Relaxed surfaces of AlV2O4 (Fd-3m)

Miller indices refer to the conventional cell with roughly a = 8.2 Å. A slab's termination, or an adsorbate's site, needn't be the most stable one. Unless it was free, the lattice is the bulk crystal's, which may come from another functional.

A (100) slab (6 Al, 24 O and 12 V atoms), relaxed in RPBE:
42
Lattice="5.9207 0 0 0.0626 5.9204 0 0 0 27.0531" pbc="T T F"
O 3.041 0.075 7.045
O 5.842 0.061 7.048
V 1.484 0.071 7.83
Al 4.442 0.068 8.14
O 4.452 1.575 9.173
O 4.491 4.48 9.169
O 1.489 1.396 9.292
O 1.521 4.659 9.288
V 0.077 3.006 9.355
V 2.963 3.052 9.362
Al 1.47 0.065 10.541
O 2.985 0.064 11.444
O 5.875 0.059 11.444
V 4.464 1.612 11.378
O 0.093 3.04 11.394
O 2.908 3.005 11.398
V 4.458 4.431 11.371
Al 1.499 3.025 12.518
V 2.948 0.064 13.523
V 5.908 0.064 13.522
O 4.448 1.568 13.485
O 4.47 4.479 13.481
O 1.488 1.568 13.56
O 1.51 4.479 13.564
Al 4.459 3.025 14.528
O 0.024 0.065 15.602
O 2.915 0.06 15.601
O 5.868 3.005 15.647
V 1.503 1.613 15.667
O 3.054 3.04 15.652
V 1.497 4.432 15.674
Al 4.43 0.066 16.504
V 3.038 3.006 17.691
V 5.925 3.052 17.683
O 4.449 1.396 17.753
O 4.481 4.66 17.758
O 1.492 1.576 17.874
O 1.531 4.48 17.876
Al 1.482 0.068 18.906
V 4.445 0.072 19.215
O 0.081 0.074 20
O 2.882 0.06 19.997

A (100) slab with H added as an adsorbate (12 Al, 1 H, 48 O and 24 V atoms, net moment 0.2 μB), relaxed in RPBE with the first 48 atoms held:
85
Lattice="-5.8581 5.9204 0 -5.9834 -5.9204 0 0 0 27.0531" pbc="T T F"
O -8.8 0.075 5.795
O -6 0.061 5.798
O -2.88 0.075 5.795
O -0.079 0.061 5.798
V -10.357 0.071 6.58
V -4.437 0.071 6.58
Al -7.399 0.068 6.89
Al -1.478 0.068 6.89
O -7.452 -4.345 7.923
O -7.413 -1.441 7.919
O -1.492 -1.441 7.919
O -7.389 1.575 7.923
O -10.384 -1.261 8.038
O -4.463 -1.261 8.038
O -10.353 1.396 8.042
O -4.432 1.396 8.042
V -8.941 -2.868 8.112
V -5.906 -2.915 8.105
V -3.02 -2.868 8.112
V -5.844 3.006 8.105
Al -10.371 0.065 9.291
Al -4.451 0.065 9.291
V -7.44 -4.308 10.128
O -5.89 -2.881 10.144
O -3.075 -2.916 10.148
V -7.446 -1.489 10.121
V -1.525 -1.489 10.121
V -7.377 1.612 10.128
O -5.827 3.04 10.144
O -3.013 3.005 10.148
O -6.029 -5.861 10.194
O -8.857 0.064 10.194
O -5.966 0.059 10.194
O -2.936 0.064 10.194
Al -4.484 -2.896 11.268
Al -4.421 3.025 11.268
O -7.456 -4.352 12.235
O -7.434 -1.442 12.231
O -1.513 -1.442 12.231
O -7.393 1.568 12.235
V -5.996 -5.857 12.272
O -4.495 -4.352 12.31
O -10.394 -1.442 12.314
O -4.473 -1.442 12.314
V -8.893 0.064 12.273
V -5.933 0.064 12.272
V -2.973 0.064 12.273
O -4.433 1.568 12.31
Al -7.398 3.028 13.249
Al -7.465 -2.896 13.291
O -2.965 -2.896 14.336
O -5.881 0.092 14.348
O -5.95 2.973 14.302
O -5.964 -5.875 14.359
V -4.501 -4.322 14.399
O -8.85 -2.851 14.444
O -6.014 -2.888 14.361
V -4.469 -1.446 14.406
O -8.944 0.052 14.353
O -2.975 0.086 14.374
V -4.389 1.642 14.437
V -4.442 4.404 14.487
Al -7.411 0.119 15.231
Al -1.469 -0.01 15.36
V -2.942 -2.864 16.349
V -5.79 3.152 16.264
O -7.397 -4.445 16.419
V -5.972 -2.805 16.384
O -7.287 4.452 16.379
O -4.507 -4.291 16.52
O -7.382 -1.183 16.502
O -7.377 1.474 16.458
V -8.72 -2.85 16.569
O -4.433 -1.395 16.576
O -4.363 1.63 16.552
O -10.351 -1.365 16.658
Al -4.39 0.124 17.591
Al -10.439 0.189 17.637
V -7.405 0.159 17.929
V -1.587 1.123 18.316
H -8.196 -3.114 18.424
O -2.98 0.121 18.649
O -5.968 -5.431 18.692
O -8.978 0.231 18.677
O -5.824 0.152 18.663

A (100) slab (12 Al, 48 O and 24 V atoms, net moment 0.4 μB), relaxed in RPBE with the first 48 atoms held:
84
Lattice="-5.8581 5.9204 0 -5.9834 -5.9204 0 0 0 27.0531" pbc="T T F"
O -8.8 0.075 5.795
O -6 0.061 5.798
O -2.88 0.075 5.795
O -0.079 0.061 5.798
V -10.357 0.071 6.58
V -4.437 0.071 6.58
Al -7.399 0.068 6.89
Al -1.478 0.068 6.89
O -7.452 -4.345 7.923
O -7.413 -1.441 7.919
O -1.492 -1.441 7.919
O -7.389 1.575 7.923
O -10.384 -1.261 8.038
O -4.463 -1.261 8.038
O -10.353 1.396 8.042
O -4.432 1.396 8.042
V -8.941 -2.868 8.112
V -5.906 -2.915 8.105
V -3.02 -2.868 8.112
V -5.844 3.006 8.105
Al -10.371 0.065 9.291
Al -4.451 0.065 9.291
V -7.44 -4.308 10.128
O -5.89 -2.881 10.144
O -3.075 -2.916 10.148
V -7.446 -1.489 10.121
V -1.525 -1.489 10.121
V -7.377 1.612 10.128
O -5.827 3.04 10.144
O -3.013 3.005 10.148
O -6.029 -5.861 10.194
O -8.857 0.064 10.194
O -5.966 0.059 10.194
O -2.936 0.064 10.194
Al -4.484 -2.896 11.268
Al -4.421 3.025 11.268
O -7.456 -4.352 12.235
O -7.434 -1.442 12.231
O -1.513 -1.442 12.231
O -7.393 1.568 12.235
V -5.996 -5.857 12.272
O -4.495 -4.352 12.31
O -10.394 -1.442 12.314
O -4.473 -1.442 12.314
V -8.893 0.064 12.273
V -5.933 0.064 12.272
V -2.973 0.064 12.273
O -4.433 1.568 12.31
Al -7.399 3.028 13.245
Al -7.432 -2.896 13.285
O -2.963 -2.891 14.336
O -8.968 0.067 14.35
O -5.886 0.095 14.347
O -5.953 2.967 14.303
V -4.519 -4.288 14.436
O -8.84 -2.873 14.414
O -6.019 -2.873 14.398
V -4.472 -1.452 14.416
O -11.812 0.025 14.366
O -2.982 0.073 14.366
V -4.391 1.631 14.421
V -4.431 4.381 14.494
Al -7.426 0.135 15.215
Al -1.477 -0.054 15.34
V -2.987 -2.898 16.344
V -5.817 3.127 16.269
O -7.432 -1.202 16.438
O -1.481 1.436 16.393
O -7.315 4.422 16.379
V -6.094 -2.853 16.489
V -8.777 -2.841 16.467
O -7.401 1.448 16.48
O -4.385 1.624 16.53
O -4.55 -4.308 16.56
O -4.449 -1.405 16.587
O -10.353 -1.398 16.676
Al -4.391 0.129 17.581
Al -10.408 0.16 17.65
V -7.389 0.055 17.927
V -1.491 1.061 18.26
O -5.938 -5.532 18.719
O -8.954 0.175 18.685
O -5.818 0.176 18.656
O -2.997 0.298 18.656
